Relaxed surfaces of MgZr4N5 (I4/m)

Miller indices refer to the conventional cell with roughly a = 7.2 Å, c = 4.5 Å. A slab's termination, or an adsorbate's site, needn't be the most stable one. Unless it was free, the lattice is the bulk crystal's, which may come from another functional.

A (001) slab with F added as an adsorbate (FMg4N20Zr16), relaxed in RPBE with the first 20 atoms held:
41
Lattice="7.2597 0 0 0 7.2597 0 0 0 21.8568" pbc="T T F"
N 0 0 6.206
N 2.913 1.433 6.239
N 5.827 2.913 6.239
N 1.433 4.347 6.239
N 4.347 5.827 6.239
Mg 3.63 3.63 6.3
Zr 5.077 0.761 6.371
Zr 0.761 2.183 6.371
Zr 6.499 5.077 6.371
Zr 2.183 6.499 6.371
Mg 0 0 8.523
N 5.113 0.701 8.47
N 0.701 2.147 8.47
N 6.559 5.113 8.47
N 2.147 6.559 8.47
Zr 2.898 1.49 8.588
Zr 5.77 2.898 8.588
N 3.63 3.63 8.566
Zr 1.49 4.362 8.588
Zr 4.362 5.77 8.588
N 0.001 0 10.792
Zr 5.117 0.736 10.769
Zr 0.751 2.193 10.776
Zr 6.538 5.104 10.778
Zr 2.136 6.496 10.771
N 2.925 1.475 10.901
N 5.785 2.924 10.892
Mg 3.595 3.646 10.868
N 1.463 4.344 10.913
N 4.336 5.786 10.904
Zr 2.867 1.454 12.997
Zr 5.802 2.874 12.995
Zr 4.384 5.813 12.999
Mg 0.001 0.016 13.059
N 5.056 0.72 13.101
N 0.713 2.194 13.08
N 3.653 3.627 13.124
N 6.52 5.063 13.078
N 2.204 6.562 13.083
Zr 1.429 4.402 13.289
F 1.458 4.39 15.27

A (001) slab with F added as an adsorbate (FMg4N20Zr16), relaxed in RPBE with the first 20 atoms held:
41
Lattice="7.2597 0 0 0 7.2597 0 0 0 21.8568" pbc="T T F"
N 0 0 6.206
N 2.913 1.433 6.239
N 5.827 2.913 6.239
N 1.433 4.347 6.239
N 4.347 5.827 6.239
Mg 3.63 3.63 6.3
Zr 5.077 0.761 6.371
Zr 0.761 2.183 6.371
Zr 6.499 5.077 6.371
Zr 2.183 6.499 6.371
Mg 0 0 8.523
N 5.113 0.701 8.47
N 0.701 2.147 8.47
N 6.559 5.113 8.47
N 2.147 6.559 8.47
Zr 2.898 1.49 8.588
Zr 5.77 2.898 8.588
N 3.63 3.63 8.566
Zr 1.49 4.362 8.588
Zr 4.362 5.77 8.588
Zr 5.077 0.749 10.764
Zr 0.749 2.147 10.771
Mg 3.619 3.631 10.837
Zr 6.547 5.106 10.771
Zr 2.145 6.516 10.787
N 7.253 7.247 10.781
N 5.799 2.921 10.865
N 1.473 4.339 10.949
N 4.349 5.806 10.883
N 2.915 1.465 10.951
N 0.625 2.129 12.955
Zr 5.794 2.872 12.968
N 3.717 3.683 12.982
Zr 4.391 5.807 12.987
Mg 7.247 7.241 13.048
N 5.024 0.731 13.113
Zr 2.828 1.483 13.133
Zr 1.481 4.318 13.131
N 6.557 5.04 13.116
N 2.201 6.525 13.138
F 2.159 2.909 14.869
